Relaxed structures from a DFT study of an N vacancy near the interface of SiO2 on Si3N4

They can include metastable forms and reference structures, such as a clean host or a free molecule. Learned potentials proposed many of the starting structures, and made any amorphous part.

A periodic cell (H11N80O75Si97, charge -3), relaxed in r2SCAN:
263
Lattice="11.3 0 0 0 11.3 0 0.0291 0.0511 25.4063" pbc="T T T"
O 6.344 10.086 0.081
Si 6.911 8.566 0.213
N 1.82 6.449 0.318
Si 3.261 9.678 0.289
O 10.548 10.547 0.313
O 9.038 5.903 0.355
N 10.753 7.838 0.412
Si 9.701 2.221 0.682
O 5.038 5.877 0.754
N 4.234 8.31 0.773
O 11.153 2.926 0.893
N 1.727 9.228 0.881
Si 1.214 1.984 1.036
N 3.839 11.088 1.043
Si 6.179 4.769 1.081
Si 5.576 10.87 1.239
N 8.377 3.076 1.27
Si 3.528 3.82 1.312
Si 10.055 6.597 1.423
N 6.344 1.004 1.537
O 2.62 2.512 1.618
N 5.146 3.473 1.661
N 9.329 0.837 1.806
N 6.691 7.897 1.782
Si 10.691 11.091 1.885
Si 7.836 1.564 2.046
N 11.25 5.486 1.985
Si 1.572 6.114 1.956
N 0.739 0.848 2.18
N 2.767 4.967 2.299
Si 5.094 8.346 2.342
N 7.167 5.253 2.424
Si 1.387 9.134 2.609
Si 5.571 2.112 2.666
N 5.287 9.985 2.735
Si 8.097 3.86 2.795
N 11.06 9.731 2.848
Si 3.831 10.933 2.848
N 9.216 7.099 2.9
Si 7.464 6.904 2.967
H 10.338 9.037 3.006
N 1.579 7.482 3.086
N 7.125 2.505 3.365
N 4.404 1.145 3.512
Si 11.046 4.609 3.467
H 3.746 6.775 3.456
N 2.472 10.127 3.523
N 0.95 3.415 3.697
N 9.537 3.854 3.733
N 4.481 7.437 3.658
Si 0.77 1.688 3.808
Si 2.489 4.228 3.826
H 9.796 1.883 4.133
N 10.534 1.262 4.427
N 3.704 3.453 4.637
N 11.253 5.991 4.623
Si 9.759 6.744 4.569
N 6.902 7.408 4.561
N 2.045 1.129 4.807
N 2.517 5.533 4.848
Si 1.496 6.828 4.773
Si 3.62 1.823 4.918
N 8.536 5.597 5.144
Si 1.995 10.721 5.131
H 7.443 2.478 5.239
Si 5.311 7.201 5.163
Si 9.084 4.034 5.466
N 0.434 10.459 5.71
Si 10.379 0.356 5.828
N 9.357 7.844 5.841
Si 7.87 6.908 5.928
N 8.112 2.735 5.967
N 4.99 5.681 5.964
Si 3.523 4.723 6.083
N 1.957 7.713 6.193
H 11.052 4.847 6.309
N 3.173 10.206 6.297
H 5.665 10.712 6.333
N 8.993 10.748 6.274
N 4.257 1.555 6.485
N 5.141 8.303 6.537
N 10.306 4.224 6.592
Si 3.437 8.561 6.81
Si 9.379 9.164 6.91
Si 4.457 11.218 6.985
N 10.87 0.924 7.323
Si 4.423 3.025 7.45
N 2.314 5.186 7.431
Si 5.881 5.318 7.408
N 7.092 6.62 7.401
Si 0.488 10.731 7.431
Si 7.479 2.538 7.579
N 6.124 3.597 7.627
Si 1.914 6.795 7.742
N 7.773 9.223 7.738
Si 8.03 10.985 7.772
N 6.835 0.947 7.941
Si 6.404 8.197 7.862
N 10.864 9.358 7.955
Si 10.34 3.813 8.221
N 1.702 0.301 8.305
N 0.665 3.181 8.295
N 3.24 7.725 8.325
N 8.946 2.827 8.518
Si 0.541 1.537 8.577
Si 2.065 4.036 8.674
N 4.413 10.997 8.704
N 4.993 5.586 8.834
N 3.413 3.005 8.902
N 0.673 7.018 8.942
N 8.978 11.297 9.124
Si 0.355 8.669 9.292
Si 5.849 0.523 9.425
Si 4.357 7.032 9.442
H 5.259 4.916 9.545
N 10.261 4.952 9.499
N 5.667 8.175 9.469
Si 2.808 11.111 9.536
Si 9.356 1.607 9.648
N 1.808 9.607 9.913
H 9.381 4.971 9.99
N 11.066 1.48 10.105
N 1.721 4.838 10.174
Si 0.29 5.787 10.153
N 6.736 10.594 10.288
N 5.429 1.799 10.367
Si 3.854 2.215 10.413
Si 5.912 9.215 10.821
Si 8.442 11.08 10.787
H 8.809 7.126 10.941
N 10.951 8.706 10.861
N 8.334 1.596 11.01
N 3.862 6.493 11.025
Si 2.905 5.008 11.361
Si 10.79 0.369 11.46
Si 1.195 9.281 11.467
N 3.579 3.451 11.738
Si 9.975 7.59 11.712
N 11.15 6.285 11.799
N 4.412 9.21 11.877
O 6.927 8.742 12.046
Si 3.744 7.66 12.275
N 0.77 10.714 12.285
N 2.027 8.064 12.451
Si 8.653 1.325 12.642
N 8.418 10.906 12.601
N 10.338 1.56 12.79
O 2.207 5.463 12.781
Si 1.112 6.649 12.907
O 5.536 4.652 13.011
Si 7.164 9.99 13.094
N 5.826 11.099 13.12
Si 4.348 3.536 13.295
N 9.533 8.22 13.26
Si 4.39 10.243 13.312
H 9.917 9.158 13.359
O 3.045 11.114 13.542
N 4.631 7.046 13.735
O 7.612 1.907 13.762
O 7.433 6.677 13.848
Si 1.472 10.788 13.807
O 4.998 2.188 13.862
Si 5.959 5.933 13.9
Si 6.196 1.165 14.065
Si 11.2 1.909 14.145
O 1.054 3.051 14.128
Si 8.318 7.94 14.444
O 0.691 6.879 14.479
O 3.403 3.893 14.644
O 0.694 0.584 14.678
N 7.345 9.345 14.705
O 1.311 9.463 14.722
N 4.631 9.538 14.932
Si 4.377 7.888 15.212
O 10.198 2.365 15.336
Si 2.075 3.304 15.365
O 6.145 5.198 15.354
Si 1.382 8.021 15.411
O 6.224 0.471 15.565
Si 6.098 10.124 15.66
O 2.894 7.57 15.752
O 9.053 7.729 15.891
O 2.321 1.886 16.204
O 5.431 7.399 16.382
O 1.315 4.309 16.454
Si 6.204 6.013 16.73
Si 10.172 2.01 16.887
O 10.315 5.721 16.86
O 0.733 8.2 16.891
O 8.693 1.471 17.191
Si 9.181 6.815 17.204
Si 1.624 0.894 17.323
O 11.316 0.964 17.318
O 6.027 9.888 17.293
Si 0.057 4.637 17.444
O 7.677 6.209 17.396
O 1.915 10.567 17.442
O 10.461 3.332 17.761
O 5.383 5.111 17.757
Si 1.175 9.241 18.06
O 4.65 2.737 18.325
Si 7.9 1.738 18.554
O 7.224 3.214 18.566
O 9.604 7.548 18.614
Si 5.76 10.719 18.649
O 6.758 0.66 18.745
O 2.218 1.554 18.694
Si 5.747 3.872 18.702
O 11.072 9.72 18.732
O 4.306 0.11 18.812
O 0.53 5.165 18.893
Si 3.776 1.615 19.1
O 2.066 8.399 19.171
Si 9.944 8.86 19.514
O 8.975 1.473 19.728
O 8.536 9.614 19.76
O 5.996 9.811 19.986
O 5.694 4.561 20.162
O 3.83 6.557 20.177
Si 2.497 7.468 20.448
Si 0.713 4.984 20.482
O 3.895 2.119 20.632
O 1.817 3.813 20.674
O 1.315 6.439 20.931
Si 7.358 9.825 20.868
O 10.572 8.728 21.023
Si 4.825 5.595 21.052
Si 8.948 0.967 21.258
O 10.645 4.536 21.288
Si 3.106 3.247 21.472
O 7.651 11.297 21.541
O 10.233 0.044 21.591
O 2.892 8.443 21.692
O 3.955 4.55 21.942
O 5.818 6.498 21.928
O 8.964 2.386 22.047
O 7.31 8.659 21.991
Si 10.839 9.934 22.111
O 1.124 10.233 22.32
Si 10.06 3.523 22.461
O 2.66 2.442 22.771
Si 6.842 7.346 22.85
Si 2.196 9.184 22.945
O 11.309 2.642 22.956
O 8.124 6.424 23.238
O 10.155 9.442 23.478
Si 1.42 2.904 23.67
O 9.384 4.3 23.708
O 1.457 4.586 23.728
O 1.284 8.133 23.776
O 3.696 6.505 23.969
O 3.237 9.797 24.032
Si 8.375 5.338 24.442
N 6.143 7.728 24.355
Si 2.553 5.473 24.566
H 9.599 1.785 24.715
O 1.534 1.824 24.868
O 6.966 4.734 25.004
Si 4.734 7.115 25.102
Si 9.998 9.235 25.077
O 3.373 4.208 25.157
O 8.475 8.837 25.286
Si 1.107 7.971 25.38

A periodic cell (H11N80O75Si97, charge -2, net moment 1 μB), relaxed in r2SCAN:
263
Lattice="11.3 0 0 0 11.3 0 0.0291 0.0511 25.4063" pbc="T T T"
O 6.325 10.119 0.105
Si 6.89 8.599 0.23
N 1.808 6.462 0.33
Si 3.238 9.706 0.298
O 10.52 10.572 0.324
O 9.023 5.903 0.356
N 10.736 7.851 0.414
Si 9.667 2.241 0.691
O 5.018 5.902 0.767
N 4.21 8.34 0.792
O 11.119 2.946 0.908
N 1.698 9.247 0.869
Si 1.181 2.006 1.048
Si 6.154 4.787 1.081
N 3.808 11.124 1.052
N 8.34 3.094 1.277
Si 3.502 3.831 1.324
Si 5.543 10.898 1.255
Si 10.035 6.606 1.416
N 6.307 1.029 1.569
O 2.589 2.529 1.636
N 5.117 3.498 1.691
N 9.297 0.86 1.825
N 6.659 7.936 1.804
Si 10.656 11.114 1.894
N 11.23 5.497 1.988
Si 1.552 6.126 1.964
Si 7.805 1.588 2.061
N 0.702 0.876 2.201
N 2.746 4.972 2.324
N 7.142 5.274 2.42
Si 5.061 8.387 2.362
Si 1.345 9.157 2.586
Si 5.543 2.138 2.693
Si 8.071 3.884 2.801
N 5.243 10.029 2.759
N 9.185 7.111 2.892
N 11.021 9.749 2.852
Si 3.789 10.989 2.857
Si 7.429 6.919 2.963
H 10.3 9.046 2.979
N 1.531 7.508 3.085
N 7.099 2.533 3.385
Si 11.022 4.611 3.459
H 3.682 6.836 3.467
N 2.417 10.168 3.487
N 4.35 1.213 3.561
N 0.926 3.425 3.719
N 9.525 3.847 3.727
N 4.443 7.466 3.672
Si 0.749 1.699 3.829
Si 2.447 4.249 3.855
H 9.765 1.853 4.162
N 10.523 1.266 4.473
Si 9.709 6.724 4.543
N 11.208 5.986 4.627
N 6.862 7.404 4.568
N 3.583 3.485 4.818
N 2.489 5.598 4.825
Si 1.429 6.859 4.764
N 2.011 1.132 4.851
Si 3.585 1.841 5.027
N 8.471 5.57 5.097
Si 1.942 10.711 5.094
H 7.5 2.412 5.191
Si 5.273 7.202 5.165
Si 9.062 4.032 5.457
N 0.404 10.428 5.724
Si 10.375 0.325 5.848
N 9.317 7.792 5.842
N 8.156 2.676 5.931
Si 7.824 6.868 5.921
N 4.934 5.678 5.992
H 5.628 10.732 6.013
Si 3.441 4.799 6.07
N 1.876 7.706 6.216
N 3.12 10.136 6.199
N 9.007 10.691 6.298
H 10.88 5.016 6.407
N 5.102 8.296 6.544
N 4.243 1.523 6.571
N 10.183 4.329 6.666
Si 3.387 8.529 6.807
Si 4.438 11.117 6.779
Si 9.364 9.092 6.911
N 10.833 0.85 7.384
N 2.255 5.158 7.399
Si 5.846 5.267 7.406
N 7.046 6.588 7.396
Si 7.504 2.483 7.518
Si 0.467 10.66 7.451
N 6.172 3.576 7.582
Si 1.846 6.77 7.738
N 6.873 0.849 7.811
N 7.752 9.176 7.757
Si 8.058 10.909 7.76
Si 4.597 2.718 7.908
Si 6.362 8.166 7.854
N 10.812 9.3 7.966
N 1.698 0.215 8.323
N 0.568 3.163 8.288
Si 10.26 3.795 8.255
N 3.203 7.656 8.31
Si 0.581 1.505 8.549
N 8.939 2.719 8.508
N 4.414 10.74 8.454
Si 1.943 4.054 8.658
N 4.97 5.533 8.849
N 3.193 3.006 8.887
N 0.58 6.938 8.932
Si 5.694 0.418 9.095
Si 0.288 8.59 9.3
N 8.882 11.211 9.253
Si 4.331 6.993 9.434
N 5.173 1.938 9.506
N 5.631 8.153 9.471
Si 2.857 10.868 9.467
H 5.312 4.937 9.595
N 10.196 4.873 9.592
Si 9.384 1.531 9.654
N 1.771 9.445 9.836
N 11.085 1.432 10.095
H 9.33 4.877 10.11
N 1.683 4.834 10.19
Si 0.232 5.744 10.196
N 6.405 10.716 10.293
Si 3.645 2.165 10.371
Si 7.978 11.233 10.699
Si 5.805 9.2 10.818
N 10.929 8.73 10.895
N 8.321 1.645 11.011
N 3.853 6.499 11.026
H 8.783 7.142 11.018
Si 2.918 5.008 11.347
Si 1.23 9.237 11.433
Si 11.059 0.456 11.519
N 3.726 3.53 11.696
N 11.13 6.287 11.832
Si 9.97 7.604 11.751
O 6.947 8.775 11.945
N 4.412 9.181 11.931
Si 3.744 7.627 12.306
N 0.967 10.727 12.251
N 8.491 10.841 12.322
N 2.029 8.037 12.447
Si 8.78 1.252 12.594
N 10.447 1.551 12.785
O 2.203 5.441 12.777
Si 1.118 6.631 12.919
O 5.666 4.688 13.003
Si 7.27 9.96 13.038
N 5.934 11.084 13.106
Si 4.456 3.582 13.253
N 9.577 8.231 13.311
Si 4.482 10.238 13.334
H 10.127 9.062 13.506
O 3.175 11.156 13.605
O 5.17 2.225 13.738
O 7.78 1.743 13.782
N 4.65 7.026 13.758
Si 1.608 10.793 13.815
Si 6.019 5.957 13.925
O 7.463 6.755 13.888
Si 6.288 1.152 14.06
O 1.134 3.054 14.129
Si 11.289 1.915 14.17
O 0.741 6.887 14.5
Si 8.382 7.975 14.504
O 3.507 3.858 14.624
O 0.769 0.571 14.653
N 7.461 9.429 14.679
O 1.405 9.459 14.698
N 4.732 9.522 14.929
Si 4.438 7.883 15.236
O 10.25 2.349 15.319
Si 2.167 3.311 15.364
O 6.219 5.199 15.364
Si 1.444 8.028 15.426
O 6.238 0.499 15.565
Si 6.171 10.15 15.663
O 2.955 7.591 15.789
O 9.088 7.781 15.955
O 2.376 1.888 16.203
O 1.401 4.33 16.437
O 5.519 7.402 16.381
Si 6.278 6.008 16.747
O 10.398 5.755 16.847
Si 10.219 2.029 16.885
O 0.767 8.234 16.883
O 8.731 1.52 17.184
Si 9.25 6.82 17.238
Si 1.671 0.907 17.335
O 0.061 0.978 17.303
O 6.099 9.906 17.286
Si 0.137 4.662 17.43
O 7.754 6.189 17.405
O 1.95 10.58 17.451
O 10.529 3.361 17.726
O 5.436 5.123 17.769
Si 1.202 9.258 18.073
O 4.687 2.761 18.35
Si 7.944 1.762 18.559
O 7.264 3.234 18.596
Si 5.805 10.739 18.644
O 6.803 0.678 18.728
O 2.257 1.574 18.7
Si 5.786 3.892 18.731
O 9.665 7.537 18.652
O 11.094 9.731 18.738
O 4.35 0.132 18.795
O 0.593 5.172 18.887
Si 3.814 1.631 19.116
O 2.086 8.406 19.174
Si 9.98 8.867 19.538
O 9.026 1.474 19.718
O 8.561 9.603 19.773
O 6.025 9.826 19.974
O 5.719 4.587 20.184
O 3.837 6.563 20.188
Si 0.736 4.992 20.485
Si 2.507 7.478 20.459
O 3.915 2.122 20.652
O 1.834 3.818 20.687
O 1.323 6.45 20.938
Si 7.378 9.837 20.873
O 10.608 8.748 21.044
Si 4.832 5.609 21.071
Si 8.969 0.983 21.256
O 10.655 4.55 21.275
Si 3.12 3.25 21.49
O 7.669 11.316 21.526
O 10.249 0.063 21.607
O 2.896 8.461 21.698
O 5.807 6.527 21.95
O 8.964 2.409 22.03
O 3.969 4.554 21.958
O 7.305 8.687 22.009
Si 10.852 9.956 22.134
O 1.134 10.258 22.35
Si 10.057 3.546 22.452
O 2.659 2.451 22.789
Si 6.829 7.377 22.869
O 11.301 2.664 22.96
Si 2.2 9.195 22.954
O 8.109 6.453 23.254
O 10.149 9.46 23.491
Si 1.411 2.921 23.675
O 9.364 4.32 23.694
O 1.453 4.603 23.731
O 1.283 8.135 23.773
O 3.685 6.528 23.982
O 3.238 9.809 24.044
Si 8.354 5.35 24.439
N 6.126 7.76 24.373
Si 2.545 5.49 24.572
H 9.569 1.802 24.725
O 1.509 1.849 24.883
O 6.942 4.75 25.004
Si 4.716 7.144 25.118
Si 9.979 9.255 25.088
O 3.36 4.225 25.171
O 8.457 8.86 25.309
Si 1.091 7.979 25.374

A periodic cell (H11N80O75Si97, charge -1), relaxed in r2SCAN:
263
Lattice="11.3 0 0 0 11.3 0 0.0291 0.0511 25.4063" pbc="T T T"
O 6.294 10.16 0.129
N 1.762 6.488 0.338
Si 6.846 8.637 0.262
Si 3.191 9.741 0.301
O 10.457 10.621 0.307
O 8.976 5.923 0.375
N 10.689 7.883 0.422
Si 9.604 2.297 0.686
O 4.968 5.944 0.79
N 4.158 8.382 0.829
N 1.635 9.283 0.833
O 11.057 3.001 0.903
Si 1.117 2.056 1.05
N 3.763 11.171 1.041
Si 6.104 4.827 1.089
N 8.275 3.142 1.285
Si 3.452 3.859 1.319
Si 5.49 10.942 1.258
Si 9.979 6.643 1.427
N 6.243 1.077 1.581
O 2.528 2.566 1.653
N 5.063 3.542 1.709
N 9.232 0.909 1.821
N 6.603 7.987 1.849
Si 10.583 11.161 1.873
N 11.181 5.543 2.004
Si 1.504 6.17 1.973
Si 7.743 1.634 2.06
N 0.617 0.935 2.203
N 2.692 4.993 2.326
N 7.083 5.309 2.44
Si 5.005 8.446 2.4
Si 1.258 9.214 2.539
Si 5.49 2.184 2.705
Si 8.017 3.923 2.813
N 10.935 9.793 2.826
N 5.187 10.094 2.776
Si 3.731 11.051 2.847
N 9.119 7.126 2.919
H 10.216 9.085 2.937
Si 7.357 6.948 2.99
N 1.459 7.577 3.086
N 7.047 2.571 3.401
N 2.316 10.258 3.385
Si 10.962 4.649 3.46
H 3.569 6.981 3.525
N 4.282 1.293 3.588
N 0.86 3.463 3.73
N 9.48 3.861 3.732
N 4.392 7.526 3.725
Si 0.674 1.737 3.826
Si 2.37 4.275 3.846
H 9.659 1.756 4.128
N 10.463 1.275 4.493
N 11.153 6.016 4.649
Si 9.64 6.722 4.559
N 6.789 7.384 4.622
N 2.419 5.696 4.737
Si 1.341 6.95 4.768
N 1.936 1.192 4.859
N 3.442 3.541 4.952
Si 1.953 10.759 5.015
Si 3.514 1.876 5.075
N 8.422 5.545 5.131
H 7.386 2.48 5.208
Si 5.195 7.261 5.235
Si 9.03 4.013 5.464
N 0.417 10.373 5.662
Si 10.356 0.258 5.81
N 9.246 7.758 5.871
N 3.305 10.212 5.86
N 8.054 2.706 5.954
Si 3.31 4.975 5.958
Si 7.757 6.831 5.951
H 5.829 10.794 5.989
N 4.854 5.669 6.085
N 1.84 7.686 6.279
N 8.972 10.648 6.29
H 10.864 4.977 6.389
N 4.246 1.511 6.606
N 5.022 8.324 6.625
Si 4.551 11.083 6.638
N 10.189 4.27 6.659
Si 3.254 8.66 6.946
Si 9.308 9.046 6.93
N 10.824 0.768 7.349
N 2.244 5.053 7.334
N 6.98 6.537 7.427
Si 0.447 10.548 7.377
Si 7.474 2.447 7.545
Si 5.792 5.22 7.482
N 6.056 3.469 7.672
Si 8.01 10.862 7.745
Si 1.864 6.686 7.756
N 7.691 9.139 7.754
N 6.827 0.829 7.905
Si 6.292 8.133 7.881
N 10.783 9.225 7.95
Si 4.648 2.452 8.076
N 1.738 0.119 8.187
Si 10.281 3.719 8.241
N 0.601 3.072 8.288
Si 0.63 1.397 8.445
N 3.252 7.384 8.366
N 4.462 10.657 8.37
N 8.955 2.641 8.476
Si 1.956 4 8.636
Si 2.773 10.115 8.602
N 3.239 2.994 8.894
N 0.548 6.841 8.914
N 5.007 5.402 8.976
Si 5.67 0.267 9.165
N 8.898 11.119 9.197
Si 0.264 8.497 9.281
Si 4.356 6.873 9.507
N 5.634 8.072 9.522
Si 9.445 1.409 9.572
N 10.241 4.746 9.625
N 5.004 1.698 9.701
H 5.433 4.829 9.694
N 1.784 9.325 9.798
N 11.125 1.204 9.982
H 9.381 4.727 10.153
N 1.736 4.789 10.179
Si 0.251 5.674 10.209
N 6.471 10.604 10.301
Si 3.506 2.266 10.473
Si 8.049 11.161 10.67
N 10.948 8.706 10.884
Si 5.886 9.095 10.865
N 8.447 1.566 10.959
H 8.824 7.096 11.019
N 3.905 6.451 11.118
Si 0.644 1.014 11.44
Si 2.943 5.008 11.381
Si 1.245 9.241 11.396
N 3.758 3.509 11.724
N 11.171 6.252 11.831
Si 10.007 7.568 11.753
N 4.491 9.165 11.946
O 7.057 8.727 11.974
N 1.085 10.758 12.172
N 8.707 10.761 12.241
Si 3.776 7.633 12.347
N 2.053 8.033 12.41
Si 9.051 1.179 12.486
N 10.727 1.631 12.631
O 2.211 5.406 12.798
Si 1.155 6.63 12.923
O 5.68 4.74 12.988
Si 7.45 9.945 13.017
N 6.105 11.073 13.054
Si 4.566 3.56 13.271
N 9.644 8.175 13.323
Si 4.634 10.248 13.326
H 10.216 8.991 13.523
O 3.309 11.167 13.54
O 5.406 2.248 13.646
O 8.034 1.659 13.682
N 4.671 7.055 13.801
Si 1.737 10.79 13.751
O 7.489 6.764 13.937
Si 6.511 1.153 13.981
Si 6.037 5.981 13.956
Si 0.105 1.923 14.142
O 1.187 3.115 14.196
O 0.832 6.909 14.508
Si 8.45 7.962 14.531
O 0.923 0.592 14.58
O 3.614 3.773 14.627
O 1.508 9.472 14.641
N 7.597 9.458 14.672
N 4.867 9.564 14.922
O 10.269 2.217 15.233
Si 4.52 7.941 15.273
Si 2.256 3.316 15.411
O 6.213 5.194 15.379
Si 1.52 8.067 15.429
O 6.414 0.541 15.5
Si 6.309 10.2 15.649
O 3.035 7.684 15.841
O 9.153 7.79 15.978
O 2.428 1.888 16.23
O 5.617 7.433 16.388
O 1.539 4.378 16.467
Si 10.258 2.007 16.825
O 10.497 5.785 16.833
Si 6.337 6.014 16.759
O 0.792 8.284 16.853
O 8.76 1.571 17.176
Si 9.323 6.813 17.248
O 0.097 0.96 17.265
O 6.186 9.975 17.265
Si 1.706 0.909 17.359
Si 0.224 4.679 17.413
O 7.834 6.152 17.374
O 1.988 10.588 17.477
O 10.615 3.365 17.594
O 5.486 5.171 17.803
Si 1.215 9.271 18.081
O 4.703 2.812 18.379
Si 7.985 1.809 18.562
O 7.295 3.277 18.616
Si 5.847 10.789 18.629
O 6.841 0.728 18.73
O 2.273 1.594 18.721
O 9.706 7.526 18.67
O 11.101 9.736 18.737
O 4.389 0.181 18.762
Si 5.815 3.931 18.766
O 0.605 5.146 18.899
Si 3.837 1.664 19.13
O 2.083 8.395 19.169
Si 9.996 8.869 19.551
O 9.07 1.505 19.714
O 8.568 9.585 19.783
O 6.039 9.858 19.948
O 5.738 4.616 20.221
O 3.827 6.564 20.202
Si 0.729 4.993 20.503
Si 2.497 7.48 20.467
O 3.92 2.133 20.674
O 1.826 3.822 20.716
O 1.309 6.457 20.943
Si 7.377 9.854 20.87
Si 4.824 5.625 21.099
O 10.624 8.767 21.055
Si 8.973 1.009 21.252
O 10.636 4.569 21.279
Si 3.116 3.258 21.513
O 7.672 11.341 21.502
O 10.245 0.086 21.619
O 2.873 8.477 21.696
O 8.939 2.433 22.029
O 3.964 4.562 21.979
O 5.771 6.562 21.986
O 7.265 8.727 22.025
Si 10.839 9.977 22.148
O 1.117 10.283 22.38
Si 10.023 3.576 22.457
O 2.637 2.466 22.81
Si 6.791 7.423 22.895
O 11.265 2.696 22.974
Si 2.177 9.202 22.956
O 8.075 6.505 23.282
O 10.108 9.474 23.493
Si 1.381 2.951 23.675
O 9.313 4.353 23.692
O 1.424 4.635 23.728
O 1.246 8.135 23.758
O 3.648 6.569 24.001
O 3.219 9.807 24.048
Si 8.31 5.384 24.447
N 6.085 7.801 24.405
Si 2.508 5.524 24.574
H 9.5 1.853 24.724
O 1.464 1.889 24.895
O 6.891 4.793 25.015
Si 4.67 7.189 25.143
Si 9.931 9.287 25.088
O 3.325 4.256 25.171
O 8.415 8.886 25.345
Si 1.04 7.999 25.357
